Relaxed surfaces of InPS4 (I-4)

Miller indices refer to the conventional cell with roughly a = 5.7 Å, c = 9.1 Å. A slab's termination, or an adsorbate's site, needn't be the most stable one. Unless it was free, the lattice is the bulk crystal's, which may come from another functional.

A (100) slab (5 In, 5 P and 20 S atoms), relaxed in r2SCAN:
30
Lattice="5.7562 0 0 0 9.044 0 0 0 28.5146" pbc="T T F"
S 2.05 8.146 7.282
S 4.7 6.2 7.491
P 3.209 6.984 8.512
In 0.328 8.038 9.05
S 1.771 5.713 9.412
S 4.62 3.287 9.988
S 3.911 8.065 10.129
S 1.322 1.11 10.262
P 0.006 2.221 11.331
In 2.918 4.498 11.352
S 4.423 1.235 12.54
S 1.085 3.41 12.626
S 1.751 7.854 12.938
S 4.213 5.681 13.138
In 0 0.019 14.257
P 2.878 6.758 14.257
S 1.544 5.681 15.377
S 4.005 7.854 15.577
S 4.672 3.41 15.889
S 1.334 1.235 15.975
P 5.751 2.221 17.184
In 2.838 4.498 17.163
S 4.434 1.11 18.253
S 1.845 8.065 18.385
S 1.137 3.287 18.526
S 3.985 5.713 19.103
In 5.428 8.038 19.465
P 2.547 6.984 20.002
S 1.057 6.2 21.023
S 3.707 8.146 21.232

A (112) slab (5 In, 5 P and 20 S atoms), relaxed in r2SCAN with the first 12 atoms held:
30
Lattice="6.084 0 0 0 8.1405 0 0 0 29.2834" pbc="T T F"
S 6.043 2.181 13.038
S 2.976 7.842 13.221
S 2.78 4.369 13.438
S 5.643 5.959 13.482
In 0.638 0 14.051
P 3.68 6.105 14.051
S 3.32 6.252 16.063
S 0.253 3.771 16.246
S 0.057 0.299 16.463
S 2.92 1.889 16.507
P 0.957 2.035 17.076
In 3.999 4.07 17.076
S 2.406 4.476 7.044
S 2.674 7.908 7.262
S 5.336 5.774 7.438
P 3.32 5.996 7.807
In 0.701 7.358 8.637
S 2.87 6.237 9.913
S 5.696 3.722 10.168
S 5.469 0.298 10.417
S 2.29 1.854 10.461
P 0.336 2.017 11.032
In 3.349 4.048 11.017
S 3.663 7.85 18.621
S 0.623 2.105 19.122
S 3.328 4.518 19.46
In 1.489 7.995 19.848
P 4.066 6.389 19.983
S 6.078 6.04 20.182
S 3.07 6.976 21.67

A (121) slab (5 In, 5 P and 20 S atoms), relaxed in r2SCAN with the first 10 atoms held:
30
Lattice="6.084 0 0 2.0851 9.9467 0 0 0 26.4669" pbc="T T F"
S 2.338 3.966 11.256
In 6.084 3.331 11.869
S 1.644 7.383 12.122
P 5.765 6.924 12.488
S 5.503 1.252 13.129
S 5.405 5.148 13.445
S 5.061 8.392 13.732
In 2.723 7.757 14.345
S 2.282 1.863 14.598
P 0.319 1.404 14.964
S 7.008 6.504 7.175
S 3.975 7.852 7.483
P 2.024 7.887 7.866
S 2.246 1.71 8.448
S 7.53 9.463 8.912
In 4.986 9.226 9.433
S 4.973 2.849 9.726
P 3.034 2.32 10.212
S 4.878 6.885 10.654
S 2.848 0.705 11.47
S 2.055 5.741 15.617
S 2.193 9.539 15.992
S 5.693 2.83 16.235
In 3.338 2.19 16.87
S 5.053 6.104 17.24
P 2.995 5.92 17.43
In 6.174 8.312 17.569
S 3.074 0.333 18.439
S 2.663 4.128 18.374
S 2.255 7.434 18.604

A (100) slab (7 In, 7 P and 28 S atoms), relaxed in r2SCAN with the first 14 atoms held:
42
Lattice="5.7562 0 0 0 9.044 0 0 0 34.2709" pbc="T T F"
In 0 0 14.257
P 2.878 6.783 14.257
S 1.547 5.704 15.381
S 4.002 7.862 15.588
S 4.632 3.34 15.804
S 1.331 1.182 16.011
P 0 2.261 17.135
In 2.878 4.522 17.135
S 4.425 1.182 18.26
S 1.124 3.34 18.467
S 1.754 7.862 18.682
S 4.209 5.704 18.889
In 0 0 20.014
P 2.878 6.783 20.014
S 2.06 8.151 7.285
S 4.713 6.202 7.498
P 3.223 6.992 8.514
In 0.346 8.042 9.061
S 1.786 5.721 9.416
S 4.638 3.3 9.999
S 3.923 8.081 10.126
S 1.334 1.123 10.264
P 0.02 2.23 11.34
In 2.929 4.507 11.356
S 4.436 1.242 12.546
S 1.1 3.417 12.637
S 1.756 7.871 12.928
S 4.216 5.704 13.14
S 1.541 5.704 21.13
S 4 7.871 21.343
S 4.656 3.417 21.634
S 1.32 1.242 21.725
P 5.736 2.23 22.931
In 2.827 4.507 22.914
S 4.423 1.123 24.007
S 1.833 8.081 24.145
S 1.118 3.3 24.272
S 3.97 5.721 24.855
In 5.41 8.042 25.209
P 2.533 6.992 25.757
S 1.043 6.202 26.773
S 3.696 8.151 26.986
